Relaxed structures from a DFT study of these cases:
- H2 adsorbed on amorphous Si3N4 with 4.3 NH2 and 4.3 NH per nm², carrying the product of Mo(C6H6)2 → Mo(C6H6)* + C6H6
- the reaction Mo(C6H6)* + H2 → MoH(C6H6·H)* on amorphous Si3N4 with 4.3 NH2 and 4.3 NH per nm², carrying the product of Mo(C6H6)2 → Mo(C6H6)* + C6H6
- the reaction Mo(C6H6)* + H2 → MoH(C6H6)* + H* (with that H on an atom that held the fragment, with further changes of bonds) on amorphous Si3N4 with 4.3 NH2 and 4.3 NH per nm², carrying the product of Mo(C6H6)2 → Mo(C6H6)* + C6H6
- the reaction Mo(C6H6)* + H2 → Mo(H2)* + C6H6 (with the co-reactant's H-H bond parted) on amorphous Si3N4 with 4.3 NH2 and 4.3 NH per nm², carrying the product of Mo(C6H6)2 → Mo(C6H6)* + C6H6

They can include metastable forms and reference structures, such as a clean host or a free molecule. Learned potentials proposed many of the starting structures, and made any amorphous part.

A slab (C6H36MoN46Si31), relaxed in r2SCAN+rVV10 with the first 39 atoms held:
120
Lattice="10.7284 0 0 0.5929 10.8538 0 0 0 27.5" pbc="T T F"
H 2.188 4.547 6
H 5.754 2.33 6.18
H 10.494 4.26 6.169
H 3.997 7.335 6.398
H 6.981 8.052 6.418
H 3.483 2.948 6.589
H 6.258 10.457 6.727
H 5.228 4.858 6.786
Si 1.007 4.578 6.898
H 1.956 8.568 7.009
H 10.335 1.802 7.178
N 3.734 6.919 7.282
Si 5.192 1.868 7.478
N 3.711 2.662 7.536
N 8.811 6.255 7.483
H 2.967 10.382 7.474
N 5.474 0.144 7.553
H 8.732 0.884 7.606
H 11.187 8.916 7.608
N 0.959 6.191 7.706
Si 7.428 7.49 7.714
N 8.138 0.096 7.828
Si 4.791 5.75 7.882
Si 2.231 7.385 7.867
N 10.335 8.554 8.019
N 1.193 3.546 8.276
Si 10.277 6.88 8.401
N 3.258 10.443 8.433
Si 10.619 2.415 8.501
N 6.178 6.616 8.522
Si 6.696 0.455 8.708
N 6.376 2.136 8.84
Si 2.89 3.427 8.774
Si 9.291 9.658 8.783
Si 8.696 4.95 8.914
N 7.897 8.588 8.904
N 9.094 3.269 8.985
N 3.942 4.813 9.137
N 2.371 7.853 9.543
Si 2.255 0.794 9.621
N 0.536 1.133 9.57
Si 3.487 9.265 9.63
Si 7.494 3.03 9.838
N 9.801 5.947 9.771
N 7.276 4.742 9.897
N 3.06 2.269 10.014
N 4.97 8.621 10.025
Si 6.635 8.914 10.048
Si 6.425 6.204 10.216
N 7.113 10.53 10.34
N 9.677 10.489 10.331
Si 3.927 5.098 10.818
N 3.41 10.554 10.811
Si 10.554 0.248 10.933
Si 1.957 7.06 11.075
N 7.049 7.585 11.095
N 2.294 5.34 11.236
N 5.016 6.283 11.249
Si 10.027 5.75 11.425
N 7.78 2.458 11.459
Si 8.431 10.337 11.51
Si 3.643 2.466 11.638
N 4.644 3.795 11.595
Si 4.677 7.931 11.648
N 11.095 7.07 11.663
N 0.996 9.702 11.741
N 10.52 4.126 11.824
N 4.714 1.27 12.248
N 2.998 7.916 12.198
N 10.487 1.385 12.272
Si 9.421 2.781 12.27
Si 4.335 10.712 12.274
Si 1.446 4.306 12.363
Si 10.627 8.55 12.384
N 8.957 8.869 12.377
Si 6.431 1.77 12.543
H 5.077 4.045 12.477
N 8.764 6.045 12.529
Si 7.921 7.513 12.544
N 2.231 2.771 12.633
N 5.232 9.287 12.587
N 7.374 0.388 12.896
Si 2.166 9.314 13.046
Si 1.26 1.446 13.242
H 8.549 5.308 13.191
N 2.319 0.03 13.338
H 5.714 9.151 13.466
H 7.812 10.657 13.706
N 6.181 2.838 13.854
N 8.987 3.233 13.893
N 1.426 5.229 13.894
N 0.786 8.486 13.901
N 7.012 7.613 13.999
H 0.502 5.625 14.06
H 6.201 7.011 14.083
H 6.849 3.522 14.168
H 8.482 2.517 14.405
H 5.328 2.804 14.387
H 9.825 3.44 14.428
Mo 2.586 7.223 14.592
H 1.601 4.606 14.68
H 11.174 8.992 14.71
N 0.756 1.877 14.843
H 7.539 7.571 14.861
H 10.642 1.423 15.172
H 5.239 8.546 15.236
H 1.477 1.756 15.543
H 5.332 6.011 15.539
C 4.385 8.009 15.618
C 4.437 6.583 15.758
H 3.263 9.833 15.995
C 3.272 8.754 16.1
H 3.284 4.838 16.28
C 3.301 5.926 16.274
C 2.13 8.065 16.566
C 2.127 6.643 16.66
H 1.24 8.619 16.851
H 1.252 6.119 17.027
H 6.278 7.753 17.682
H 6.902 7.784 18.087

A slab (C6H36MoN46Si31), relaxed in r2SCAN+rVV10 with the first 39 atoms held:
120
Lattice="10.7284 0 0 0.5929 10.8538 0 0 0 27.5" pbc="T T F"
H 2.188 4.547 6
H 5.754 2.33 6.18
H 10.494 4.26 6.169
H 3.997 7.335 6.398
H 6.981 8.052 6.418
H 3.483 2.948 6.589
H 6.258 10.457 6.727
H 5.228 4.858 6.786
Si 1.007 4.578 6.898
H 1.956 8.568 7.009
H 10.335 1.802 7.178
N 3.734 6.919 7.282
Si 5.192 1.868 7.478
N 3.711 2.662 7.536
N 8.811 6.255 7.483
H 2.967 10.382 7.474
N 5.474 0.144 7.553
H 8.732 0.884 7.606
H 11.187 8.916 7.608
N 0.959 6.191 7.706
Si 7.428 7.49 7.714
N 8.138 0.096 7.828
Si 4.791 5.75 7.882
Si 2.231 7.385 7.867
N 10.335 8.554 8.019
N 1.193 3.546 8.276
Si 10.277 6.88 8.401
N 3.258 10.443 8.433
Si 10.619 2.415 8.501
N 6.178 6.616 8.522
Si 6.696 0.455 8.708
N 6.376 2.136 8.84
Si 2.89 3.427 8.774
Si 9.291 9.658 8.783
Si 8.696 4.95 8.914
N 7.897 8.588 8.904
N 9.094 3.269 8.985
N 3.942 4.813 9.137
N 2.371 7.853 9.543
Si 2.252 0.796 9.618
N 0.536 1.139 9.574
Si 3.476 9.266 9.638
Si 7.49 3.033 9.842
N 9.793 5.958 9.773
N 7.278 4.751 9.903
N 3.061 2.27 10.013
N 4.967 8.632 10.01
Si 6.622 8.927 10.02
Si 6.408 6.206 10.219
N 7.113 10.534 10.335
N 9.684 10.498 10.315
Si 3.924 5.081 10.818
N 3.386 10.559 10.814
Si 10.558 0.244 10.934
Si 1.992 7.068 11.089
N 6.955 7.631 11.143
N 5.001 6.271 11.232
N 2.302 5.337 11.251
Si 10.042 5.756 11.425
N 7.764 2.458 11.463
Si 8.442 10.313 11.485
Si 3.634 2.454 11.64
N 4.646 3.78 11.606
N 0.395 7.062 11.662
Si 4.753 7.933 11.655
N 0.994 9.696 11.743
N 10.517 4.122 11.809
N 4.696 1.247 12.244
N 3.041 7.941 12.198
N 10.468 1.379 12.277
Si 9.412 2.785 12.265
N 8.962 8.84 12.304
Si 4.288 10.704 12.292
Si 1.439 4.301 12.365
Si 10.628 8.537 12.368
Si 6.411 1.745 12.535
H 5.04 4.062 12.496
N 8.785 6.06 12.534
N 2.22 2.761 12.632
Si 7.909 7.504 12.558
N 5.193 9.29 12.678
N 7.296 0.312 12.86
H 6.15 9.552 12.88
H 8.503 5.284 13.126
Si 2.153 9.297 13.071
Si 1.241 1.444 13.249
N 2.288 0.025 13.353
H 8.029 10.759 13.771
N 6.2 2.756 13.899
N 8.977 3.26 13.878
N 1.396 5.213 13.899
N 0.748 8.479 13.9
N 7.032 7.475 14.003
H 6.767 3.562 14.105
H 0.466 5.596 14.062
H 6.145 7.913 14.168
H 8.408 2.605 14.402
H 5.312 2.756 14.375
H 9.815 3.436 14.425
Mo 2.535 7.216 14.605
H 1.577 4.592 14.685
H 11.129 8.979 14.71
N 0.738 1.894 14.843
H 7.438 7.091 14.84
H 10.635 1.433 15.188
H 5.033 8.764 15.214
H 5.368 6.215 15.348
H 1.466 1.798 15.542
C 4.28 8.107 15.627
C 4.46 6.691 15.691
H 8.007 4.914 15.94
H 3.003 9.804 16.103
H 3.485 4.824 16.154
C 3.403 5.908 16.196
C 3.108 8.726 16.158
H 7.535 5.157 16.463
C 2.05 7.92 16.637
C 2.182 6.505 16.652
H 1.359 5.889 16.998
H 1.125 8.374 16.979

A slab (C6H34MoN46Si31), relaxed in r2SCAN+rVV10 with the first 39 atoms held:
118
Lattice="10.7284 0 0 0.5929 10.8538 0 0 0 27.5" pbc="T T F"
H 2.188 4.547 6
H 5.754 2.33 6.18
H 10.494 4.26 6.169
H 3.997 7.335 6.398
H 6.981 8.052 6.418
H 3.483 2.948 6.589
H 6.258 10.457 6.727
H 5.228 4.858 6.786
Si 1.007 4.578 6.898
H 1.956 8.568 7.009
H 10.335 1.802 7.178
N 3.734 6.919 7.282
Si 5.192 1.868 7.478
N 3.711 2.662 7.536
N 8.811 6.255 7.483
H 2.967 10.382 7.474
N 5.474 0.144 7.553
H 8.732 0.884 7.606
H 11.187 8.916 7.608
N 0.959 6.191 7.706
Si 7.428 7.49 7.714
N 8.138 0.096 7.828
Si 4.791 5.75 7.882
Si 2.231 7.385 7.867
N 10.335 8.554 8.019
N 1.193 3.546 8.276
Si 10.277 6.88 8.401
N 3.258 10.443 8.433
Si 10.619 2.415 8.501
N 6.178 6.616 8.522
Si 6.696 0.455 8.708
N 6.376 2.136 8.84
Si 2.89 3.427 8.774
Si 9.291 9.658 8.783
Si 8.696 4.95 8.914
N 7.897 8.588 8.904
N 9.094 3.269 8.985
N 3.942 4.813 9.137
N 2.371 7.853 9.543
Si 2.251 0.796 9.618
N 0.535 1.14 9.575
Si 3.476 9.266 9.638
Si 7.49 3.033 9.842
N 9.793 5.957 9.772
N 7.278 4.751 9.903
N 3.06 2.27 10.013
N 4.967 8.632 10.01
Si 6.622 8.927 10.02
Si 6.408 6.206 10.219
N 7.113 10.534 10.335
N 9.684 10.497 10.316
Si 3.924 5.081 10.818
N 3.385 10.558 10.815
Si 10.557 0.245 10.935
Si 1.992 7.068 11.088
N 6.955 7.631 11.144
N 5.001 6.271 11.232
N 2.302 5.337 11.251
Si 10.043 5.756 11.424
N 7.764 2.458 11.463
Si 8.442 10.312 11.486
Si 3.633 2.454 11.64
N 4.646 3.78 11.607
N 0.395 7.062 11.66
Si 4.752 7.933 11.656
N 0.994 9.698 11.746
N 10.517 4.122 11.809
N 4.695 1.246 12.244
N 3.041 7.941 12.197
N 10.466 1.38 12.278
Si 9.411 2.787 12.267
N 8.962 8.84 12.307
Si 4.287 10.704 12.292
Si 1.439 4.301 12.365
Si 10.628 8.537 12.368
Si 6.41 1.745 12.534
H 5.038 4.063 12.497
N 8.786 6.06 12.532
N 2.22 2.761 12.632
Si 7.911 7.503 12.557
N 5.192 9.289 12.679
N 7.293 0.311 12.86
H 6.151 9.554 12.875
H 8.506 5.285 13.127
Si 2.153 9.296 13.073
Si 1.239 1.444 13.249
N 2.287 0.025 13.353
H 8.036 10.766 13.773
N 6.201 2.753 13.9
N 8.974 3.266 13.876
N 1.396 5.214 13.899
N 0.747 8.477 13.901
N 7.032 7.463 14.003
H 6.763 3.566 14.095
H 0.465 5.594 14.064
H 6.155 7.921 14.172
H 8.403 2.617 14.404
H 5.31 2.757 14.371
H 9.806 3.457 14.425
Mo 2.535 7.217 14.603
H 1.58 4.593 14.684
H 11.129 8.981 14.709
N 0.736 1.894 14.843
H 7.468 7.143 14.852
H 10.625 1.444 15.184
H 5.041 8.762 15.224
H 5.37 6.214 15.352
H 1.459 1.79 15.545
C 4.281 8.105 15.628
C 4.46 6.689 15.69
H 3.005 9.805 16.096
H 3.48 4.824 16.15
C 3.401 5.909 16.193
C 3.109 8.727 16.153
C 2.05 7.923 16.634
C 2.181 6.507 16.651
H 1.361 5.892 17.006
H 1.124 8.377 16.974

A slab (C6H36MoN46Si31), relaxed in r2SCAN+rVV10 with the first 39 atoms held:
120
Lattice="10.7284 0 0 0.5929 10.8538 0 0 0 27.5" pbc="T T F"
H 2.188 4.547 6
H 5.754 2.33 6.18
H 10.494 4.26 6.169
H 3.997 7.335 6.398
H 6.981 8.052 6.418
H 3.483 2.948 6.589
H 6.258 10.457 6.727
H 5.228 4.858 6.786
Si 1.007 4.578 6.898
H 1.956 8.568 7.009
H 10.335 1.802 7.178
N 3.734 6.919 7.282
Si 5.192 1.868 7.478
N 3.711 2.662 7.536
N 8.811 6.255 7.483
H 2.967 10.382 7.474
N 5.474 0.144 7.553
H 8.732 0.884 7.606
H 11.187 8.916 7.608
N 0.959 6.191 7.706
Si 7.428 7.49 7.714
N 8.138 0.096 7.828
Si 4.791 5.75 7.882
Si 2.231 7.385 7.867
N 10.335 8.554 8.019
N 1.193 3.546 8.276
Si 10.277 6.88 8.401
N 3.258 10.443 8.433
Si 10.619 2.415 8.501
N 6.178 6.616 8.522
Si 6.696 0.455 8.708
N 6.376 2.136 8.84
Si 2.89 3.427 8.774
Si 9.291 9.658 8.783
Si 8.696 4.95 8.914
N 7.897 8.588 8.904
N 9.094 3.269 8.985
N 3.942 4.813 9.137
N 2.371 7.853 9.543
Si 2.258 0.795 9.613
N 0.538 1.142 9.557
Si 3.478 9.26 9.635
Si 7.492 3.033 9.845
N 9.799 5.969 9.784
N 7.274 4.749 9.892
N 3.077 2.261 9.995
N 4.974 8.633 9.987
Si 6.622 8.934 10.011
Si 6.411 6.204 10.222
N 7.102 10.536 10.34
N 9.649 10.521 10.303
Si 3.918 5.076 10.827
N 3.405 10.56 10.812
Si 10.523 0.273 10.89
Si 2 7.065 11.1
N 4.999 6.267 11.228
N 6.929 7.652 11.158
N 2.304 5.336 11.307
Si 10.045 5.764 11.445
N 7.774 2.467 11.47
Si 8.432 10.309 11.491
Si 3.639 2.432 11.626
N 4.629 3.773 11.615
Si 4.793 7.939 11.631
N 0.967 9.691 11.614
N 0.411 7.063 11.733
N 10.519 4.129 11.816
N 3.071 8 12.136
N 4.727 1.249 12.231
N 10.45 1.366 12.256
Si 9.425 2.79 12.272
N 8.97 8.835 12.32
Si 4.343 10.703 12.276
Si 1.441 4.233 12.393
Si 10.638 8.559 12.392
Si 6.431 1.753 12.54
H 5.047 4.033 12.501
N 8.714 6.035 12.47
N 2.199 2.669 12.577
Si 7.895 7.503 12.575
N 5.225 9.282 12.68
Si 2.168 9.355 12.83
N 7.281 0.297 12.864
H 6.185 9.551 12.872
Si 1.234 1.364 13.245
H 8.528 5.318 13.161
N 2.923 10.827 13.325
H 8.155 10.841 13.782
N 6.222 2.773 13.889
N 9.024 3.26 13.89
N 0.898 8.692 13.881
N 1.425 4.815 14.04
N 7.019 7.436 14.033
H 6.825 3.546 14.114
H 6.252 8.036 14.293
H 5.371 2.741 14.426
H 9.728 3.792 14.383
H 0.528 5.26 14.388
H 8.533 2.635 14.513
H 0.591 9.369 14.578
H 1.774 4.12 14.693
H 7.515 7.101 14.846
N 0.719 1.487 14.862
Mo 1.783 6.895 14.897
H 4.8 6.353 15.03
H 10.72 6.544 14.95
H 4.144 8.795 15.05
H 10.654 2.023 15.163
H 1.366 1.28 15.606
C 3.945 6.707 15.604
C 3.527 8.072 15.582
H 3.448 4.721 16.301
C 3.184 5.779 16.347
H 2.296 9.553 16.565
C 2.713 8.564 16.784
C 1.589 7.544 16.91
C 1.971 6.158 16.967
H 0.661 7.832 17.397
H 1.351 5.41 17.452
H 3.32 8.672 17.702

A slab (C6H36MoN46Si31), relaxed in r2SCAN+rVV10 with the first 39 atoms held:
120
Lattice="10.7284 0 0 0.5929 10.8538 0 0 0 27.5" pbc="T T F"
H 2.188 4.547 6
H 5.754 2.33 6.18
H 10.494 4.26 6.169
H 3.997 7.335 6.398
H 6.981 8.052 6.418
H 3.483 2.948 6.589
H 6.258 10.457 6.727
H 5.228 4.858 6.786
Si 1.007 4.578 6.898
H 1.956 8.568 7.009
H 10.335 1.802 7.178
N 3.734 6.919 7.282
Si 5.192 1.868 7.478
N 3.711 2.662 7.536
N 8.811 6.255 7.483
H 2.967 10.382 7.474
N 5.474 0.144 7.553
H 8.732 0.884 7.606
H 11.187 8.916 7.608
N 0.959 6.191 7.706
Si 7.428 7.49 7.714
N 8.138 0.096 7.828
Si 4.791 5.75 7.882
Si 2.231 7.385 7.867
N 10.335 8.554 8.019
N 1.193 3.546 8.276
Si 10.277 6.88 8.401
N 3.258 10.443 8.433
Si 10.619 2.415 8.501
N 6.178 6.616 8.522
Si 6.696 0.455 8.708
N 6.376 2.136 8.84
Si 2.89 3.427 8.774
Si 9.291 9.658 8.783
Si 8.696 4.95 8.914
N 7.897 8.588 8.904
N 9.094 3.269 8.985
N 3.942 4.813 9.137
N 2.371 7.853 9.543
Si 2.258 0.796 9.612
N 0.538 1.141 9.558
Si 3.477 9.261 9.638
Si 7.491 3.033 9.844
N 9.796 5.975 9.785
N 7.276 4.75 9.896
N 3.073 2.263 9.998
N 4.977 8.637 9.984
Si 6.624 8.935 10.011
Si 6.41 6.204 10.221
N 7.104 10.537 10.34
N 9.652 10.518 10.304
Si 3.919 5.075 10.826
N 3.403 10.563 10.811
Si 10.527 0.268 10.892
Si 2.005 7.064 11.106
N 4.998 6.269 11.226
N 6.93 7.651 11.159
N 2.305 5.333 11.303
Si 10.043 5.761 11.443
N 7.773 2.46 11.467
Si 8.435 10.309 11.491
Si 3.637 2.436 11.629
N 4.633 3.773 11.612
Si 4.795 7.942 11.627
N 0.965 9.684 11.62
N 10.511 4.121 11.798
N 0.418 7.049 11.754
N 3.08 8.011 12.124
N 4.723 1.25 12.235
N 10.456 1.363 12.257
Si 9.424 2.783 12.266
N 8.971 8.832 12.322
Si 4.34 10.703 12.276
Si 1.43 4.238 12.386
Si 10.639 8.552 12.398
Si 6.43 1.751 12.54
H 5.056 4.03 12.497
N 8.725 6.039 12.485
N 2.2 2.681 12.586
Si 7.893 7.502 12.579
N 5.227 9.285 12.68
Si 2.168 9.346 12.834
N 7.289 0.301 12.865
H 6.186 9.554 12.868
H 8.503 5.304 13.145
Si 1.237 1.368 13.25
N 2.919 10.825 13.326
H 8.11 10.808 13.784
N 6.216 2.777 13.883
N 9.021 3.248 13.885
N 0.901 8.674 13.886
N 1.367 4.858 14.016
N 7.013 7.432 14.033
H 6.841 3.525 14.132
H 6.236 8.022 14.287
H 5.371 2.737 14.429
H 9.726 3.779 14.381
H 0.473 5.273 14.359
H 8.551 2.604 14.505
H 0.587 9.356 14.574
H 1.714 4.188 14.694
H 7.512 7.108 14.849
N 0.737 1.503 14.87
H 4.71 6.339 15.023
H 4.142 8.792 15.046
Mo 1.739 6.941 15.082
H 10.669 2.025 15.185
H 10.673 6.596 15.188
H 1.374 1.255 15.61
C 3.548 8.103 15.641
C 3.924 6.727 15.665
H 3.425 4.765 16.445
C 3.188 5.826 16.478
H 2.41 9.631 16.655
C 2.823 8.641 16.875
C 1.687 7.652 17.109
C 2.046 6.259 17.187
H 1.437 5.538 17.722
H 0.806 7.979 17.654
H 3.489 8.759 17.749

A slab (C6H36MoN46Si31, net moment 2 μB), relaxed in r2SCAN+rVV10 with the first 39 atoms held:
120
Lattice="10.7284 0 0 0.5929 10.8538 0 0 0 27.5" pbc="T T F"
H 2.188 4.547 6
H 5.754 2.33 6.18
H 10.494 4.26 6.169
H 3.997 7.335 6.398
H 6.981 8.052 6.418
H 3.483 2.948 6.589
H 6.258 10.457 6.727
H 5.228 4.858 6.786
Si 1.007 4.578 6.898
H 1.956 8.568 7.009
H 10.335 1.802 7.178
N 3.734 6.919 7.282
Si 5.192 1.868 7.478
N 3.711 2.662 7.536
N 8.811 6.255 7.483
H 2.967 10.382 7.474
N 5.474 0.144 7.553
H 8.732 0.884 7.606
H 11.187 8.916 7.608
N 0.959 6.191 7.706
Si 7.428 7.49 7.714
N 8.138 0.096 7.828
Si 4.791 5.75 7.882
Si 2.231 7.385 7.867
N 10.335 8.554 8.019
N 1.193 3.546 8.276
Si 10.277 6.88 8.401
N 3.258 10.443 8.433
Si 10.619 2.415 8.501
N 6.178 6.616 8.522
Si 6.696 0.455 8.708
N 6.376 2.136 8.84
Si 2.89 3.427 8.774
Si 9.291 9.658 8.783
Si 8.696 4.95 8.914
N 7.897 8.588 8.904
N 9.094 3.269 8.985
N 3.942 4.813 9.137
N 2.371 7.853 9.543
Si 2.256 0.796 9.611
N 0.536 1.139 9.558
Si 3.476 9.262 9.639
Si 7.491 3.033 9.844
N 9.795 5.975 9.785
N 7.277 4.75 9.898
N 3.07 2.265 10.001
N 4.977 8.638 9.983
Si 6.625 8.935 10.011
Si 6.41 6.205 10.22
N 7.105 10.537 10.341
N 9.653 10.514 10.306
Si 3.92 5.076 10.825
N 3.401 10.565 10.81
Si 10.528 0.266 10.895
Si 2.006 7.065 11.107
N 4.998 6.27 11.225
N 6.932 7.65 11.159
N 2.305 5.333 11.296
Si 10.042 5.761 11.442
N 7.771 2.46 11.466
Si 8.435 10.306 11.493
Si 3.634 2.439 11.632
N 4.633 3.774 11.612
Si 4.794 7.944 11.625
N 0.964 9.684 11.63
N 10.51 4.121 11.798
N 0.418 7.047 11.753
N 3.082 8.015 12.122
N 4.719 1.25 12.235
N 10.457 1.365 12.258
Si 9.424 2.783 12.265
N 8.969 8.831 12.328
Si 4.335 10.703 12.276
Si 1.429 4.248 12.384
Si 10.638 8.549 12.399
Si 6.427 1.75 12.538
H 5.058 4.032 12.495
N 8.733 6.043 12.494
N 2.2 2.691 12.597
Si 7.89 7.5 12.583
N 5.227 9.287 12.677
Si 2.165 9.338 12.845
N 7.285 0.299 12.864
H 6.185 9.557 12.869
H 8.492 5.296 13.136
Si 1.235 1.372 13.253
N 2.914 10.823 13.328
H 8.112 10.813 13.784
N 6.214 2.772 13.884
N 9.014 3.249 13.882
N 0.892 8.664 13.894
N 1.358 4.927 13.994
N 7.004 7.417 14.034
H 6.828 3.532 14.126
H 0.444 5.273 14.32
H 6.229 8.008 14.29
H 5.367 2.731 14.426
H 9.716 3.771 14.389
H 8.527 2.611 14.496
H 0.561 9.359 14.563
H 1.719 4.293 14.698
N 0.729 1.518 14.869
H 7.517 7.113 14.851
H 4.19 8.658 14.898
H 10.637 2.007 15.173
H 4.509 6.213 15.311
Mo 1.627 7.028 15.293
H 10.56 6.635 15.386
H 1.354 1.274 15.62
C 3.56 8.162 15.629
C 3.791 6.781 15.896
H 2.602 9.953 16.325
C 2.914 8.988 16.735
C 2.996 6.113 16.871
H 3.133 5.051 17.05
C 1.687 8.18 17.136
C 1.915 6.795 17.479
H 0.856 8.681 17.621
H 3.6 9.199 17.575
H 1.233 6.251 18.121

A slab (C6H36MoN46Si31), relaxed in r2SCAN+rVV10 with the first 39 atoms held:
120
Lattice="10.7284 0 0 0.5929 10.8538 0 0 0 27.5" pbc="T T F"
H 2.188 4.547 6
H 5.754 2.33 6.18
H 10.494 4.26 6.169
H 3.997 7.335 6.398
H 6.981 8.052 6.418
H 3.483 2.948 6.589
H 6.258 10.457 6.727
H 5.228 4.858 6.786
Si 1.007 4.578 6.898
H 1.956 8.568 7.009
H 10.335 1.802 7.178
N 3.734 6.919 7.282
Si 5.192 1.868 7.478
N 3.711 2.662 7.536
N 8.811 6.255 7.483
H 2.967 10.382 7.474
N 5.474 0.144 7.553
H 8.732 0.884 7.606
H 11.187 8.916 7.608
N 0.959 6.191 7.706
Si 7.428 7.49 7.714
N 8.138 0.096 7.828
Si 4.791 5.75 7.882
Si 2.231 7.385 7.867
N 10.335 8.554 8.019
N 1.193 3.546 8.276
Si 10.277 6.88 8.401
N 3.258 10.443 8.433
Si 10.619 2.415 8.501
N 6.178 6.616 8.522
Si 6.696 0.455 8.708
N 6.376 2.136 8.84
Si 2.89 3.427 8.774
Si 9.291 9.658 8.783
Si 8.696 4.95 8.914
N 7.897 8.588 8.904
N 9.094 3.269 8.985
N 3.942 4.813 9.137
N 2.371 7.853 9.543
Si 2.252 0.796 9.618
N 0.536 1.14 9.574
Si 3.475 9.266 9.638
Si 7.49 3.033 9.842
N 9.793 5.958 9.772
N 7.278 4.751 9.903
N 3.062 2.269 10.012
N 4.967 8.632 10.009
Si 6.622 8.928 10.02
Si 6.408 6.205 10.22
N 7.113 10.534 10.335
N 9.684 10.5 10.314
Si 3.924 5.08 10.819
N 3.385 10.559 10.815
Si 10.558 0.245 10.934
Si 1.993 7.066 11.089
N 6.95 7.634 11.147
N 5.001 6.27 11.232
N 2.303 5.335 11.253
Si 10.042 5.756 11.424
N 7.764 2.457 11.463
Si 8.443 10.313 11.484
Si 3.634 2.453 11.64
N 4.646 3.778 11.607
N 0.396 7.061 11.663
Si 4.756 7.932 11.655
N 0.995 9.696 11.74
N 10.516 4.121 11.808
N 4.695 1.245 12.244
N 3.043 7.941 12.197
N 10.465 1.379 12.278
Si 9.411 2.786 12.267
N 8.965 8.841 12.3
Si 4.287 10.703 12.292
Si 1.438 4.298 12.365
Si 10.63 8.537 12.365
Si 6.41 1.744 12.535
H 5.039 4.061 12.497
N 8.78 6.059 12.526
N 2.219 2.757 12.631
Si 7.912 7.506 12.557
N 5.194 9.29 12.679
N 7.291 0.308 12.859
H 6.154 9.56 12.861
H 8.511 5.291 13.134
Si 2.154 9.295 13.067
Si 1.239 1.441 13.25
N 2.288 0.022 13.354
H 8.04 10.767 13.773
N 6.202 2.754 13.899
N 8.975 3.267 13.876
N 1.388 5.206 13.9
N 0.749 8.482 13.9
N 7.042 7.473 14.008
H 6.765 3.565 14.095
H 0.449 5.564 14.067
H 6.186 7.968 14.186
H 8.406 2.619 14.407
H 5.314 2.755 14.375
H 9.806 3.464 14.426
Mo 2.523 7.205 14.607
H 1.583 4.585 14.682
H 11.134 9.001 14.701
N 0.736 1.889 14.844
H 7.504 7.196 14.859
H 10.621 1.447 15.182
H 5.002 8.784 15.202
H 5.379 6.244 15.292
H 1.457 1.782 15.547
C 4.266 8.111 15.621
C 4.469 6.698 15.658
H 10.167 6.736 15.689
H 9.559 6.366 15.92
H 3.531 4.808 16.113
H 2.964 9.782 16.124
C 3.433 5.89 16.166
C 3.088 8.705 16.166
C 2.214 6.463 16.654
C 2.053 7.875 16.656
H 1.41 5.829 17.01
H 1.125 8.307 17.02

A slab (C6H34MoN46Si31), relaxed in r2SCAN+rVV10 with the first 39 atoms held:
118
Lattice="10.7284 0 0 0.5929 10.8538 0 0 0 27.5" pbc="T T F"
H 2.188 4.547 6
H 5.754 2.33 6.18
H 10.494 4.26 6.169
H 3.997 7.335 6.398
H 6.981 8.052 6.418
H 3.483 2.948 6.589
H 6.258 10.457 6.727
H 5.228 4.858 6.786
Si 1.007 4.578 6.898
H 1.956 8.568 7.009
H 10.335 1.802 7.178
N 3.734 6.919 7.282
Si 5.192 1.868 7.478
N 3.711 2.662 7.536
N 8.811 6.255 7.483
H 2.967 10.382 7.474
N 5.474 0.144 7.553
H 8.732 0.884 7.606
H 11.187 8.916 7.608
N 0.959 6.191 7.706
Si 7.428 7.49 7.714
N 8.138 0.096 7.828
Si 4.791 5.75 7.882
Si 2.231 7.385 7.867
N 10.335 8.554 8.019
N 1.193 3.546 8.276
Si 10.277 6.88 8.401
N 3.258 10.443 8.433
Si 10.619 2.415 8.501
N 6.178 6.616 8.522
Si 6.696 0.455 8.708
N 6.376 2.136 8.84
Si 2.89 3.427 8.774
Si 9.291 9.658 8.783
Si 8.696 4.95 8.914
N 7.897 8.588 8.904
N 9.094 3.269 8.985
N 3.942 4.813 9.137
N 2.371 7.853 9.543
Si 2.258 0.793 9.618
N 0.538 1.142 9.567
Si 3.485 9.262 9.629
Si 7.496 3.029 9.842
N 9.805 5.953 9.787
N 7.272 4.74 9.887
N 3.079 2.257 9.992
N 4.978 8.627 9.997
Si 6.639 8.92 10.039
Si 6.43 6.201 10.219
N 7.098 10.535 10.342
N 9.642 10.524 10.317
Si 3.925 5.093 10.82
N 3.416 10.556 10.813
Si 10.519 0.277 10.903
Si 1.96 7.062 11.088
N 7.032 7.598 11.101
N 5.015 6.28 11.248
N 2.296 5.343 11.264
N 7.783 2.462 11.465
Si 10.022 5.755 11.454
Si 8.416 10.355 11.513
Si 3.646 2.441 11.62
N 4.62 3.788 11.603
Si 4.708 7.942 11.611
N 0.955 9.692 11.632
N 11.101 7.069 11.73
N 10.522 4.137 11.885
N 3.032 7.973 12.132
N 4.726 1.264 12.252
N 10.464 1.363 12.277
Si 9.42 2.781 12.311
Si 4.363 10.7 12.276
Si 1.461 4.26 12.375
Si 10.616 8.57 12.405
N 8.95 8.883 12.379
H 5.104 3.993 12.474
N 8.687 6.021 12.485
Si 6.438 1.782 12.552
N 2.207 2.686 12.564
Si 7.907 7.523 12.556
N 5.245 9.273 12.594
Si 2.15 9.33 12.831
N 7.374 0.398 12.908
Si 1.253 1.392 13.241
H 8.722 5.478 13.342
N 2.915 10.81 13.328
H 5.758 9.106 13.456
H 7.822 10.665 13.719
N 6.176 2.907 13.813
N 9.003 3.203 13.932
N 0.893 8.613 13.896
N 1.612 5.056 13.954
H 2.554 5.445 14.012
N 7.009 7.655 14.026
H 6.947 3.455 14.166
H 6.354 6.906 14.221
H 9.709 3.734 14.434
H 8.631 2.477 14.53
H 5.446 2.733 14.486
H 0.586 9.312 14.574
H 1.552 4.348 14.685
N 0.811 1.8 14.849
H 7.616 7.75 14.833
H 10.598 1.622 15.161
Mo 0.438 6.717 15.152
H 1.467 1.534 15.569
H 8.357 5.847 15.766
C 9.309 6.186 16.173
H 8.793 8.336 16.178
C 9.55 7.582 16.392
H 10.082 4.152 16.454
C 10.285 5.216 16.556
C 10.801 8.005 16.907
C 0.817 5.652 17.036
H 11.01 9.068 17.016
H 1.597 4.923 17.243
C 1.088 7.047 17.197
H 2.069 7.375 17.526
